Relaxed point defects in AgAlS2 (I-42d)

Each is one defect in a periodic cell, named by the atoms that it adds and removes. Nearby atoms may have rearranged, and its site needn't be the most stable one. Unless it was free, the lattice is the bulk crystal's, which may come from another functional.

One Ag vacancy (Ag15Al16S32), relaxed in r2SCAN+rVV10:
63
Lattice="-11.4199 0 0 0 -11.4199 0 17.1299 17.1299 10.2867" pbc="T T T"
Al -8.584 -8.594 0.026
Ag -5.71 -5.71 0
Ag 0 -5.71 0.025
Al -2.836 -2.826 0.026
S -1.633 -1.331 1.162
S 1.633 1.331 1.162
S -7.385 -7.145 1.294
S -1.683 -7.141 1.302
S -4.035 -4.275 1.294
S 1.683 -4.279 1.302
S -7.368 -1.445 1.28
S -4.052 1.445 1.28
Ag -0.056 -2.786 2.469
Al -2.834 -0.017 2.51
Al 2.834 0.017 2.51
Ag 0.056 2.786 2.469
Al -2.853 -5.701 2.581
Al 2.853 -5.719 2.581
Ag -5.715 -2.861 2.597
Ag -5.705 2.861 2.597
S -1.407 -4.509 3.843
S -4.27 -1.164 3.847
S 1.432 -1.187 3.83
S -1.432 1.187 3.83
S 4.27 1.164 3.847
S 1.407 4.509 3.843
S 4.277 -4.54 3.882
S -4.277 4.54 3.882
Ag 8.545 -2.862 5.135
Al 0 0 5.106
Al 5.71 0 5.143
Ag 2.874 2.862 5.135
Al 0 5.71 5.143
Ag 2.848 -2.836 5.151
Ag 8.572 2.836 5.151
Al 5.71 5.71 5.181
S 1.17 1.433 6.405
S 6.874 1.44 6.44
S 10.219 4.303 6.443
S 1.201 7.117 6.443
S 4.546 9.98 6.44
S 10.25 9.987 6.405
S 4.523 4.278 6.457
S 6.897 7.142 6.457
Al 11.41 2.857 7.706
Al 11.429 8.563 7.706
Ag 2.849 11.425 7.69
Ag 8.571 11.415 7.69
Al 5.727 2.876 7.777
Ag 8.496 5.654 7.818
Ag 2.924 5.766 7.818
Al 5.693 8.544 7.777
S 12.851 4.027 8.984
S 9.989 7.393 8.984
S 12.855 9.745 8.993
S 7.155 9.762 9.007
S 4.265 13.078 9.007
S 9.985 13.095 8.993
S 7.041 4.077 9.125
S 4.379 7.343 9.125
Ag 11.42 5.71 10.261
Al 14.303 8.546 10.26
Al 8.536 14.294 10.26
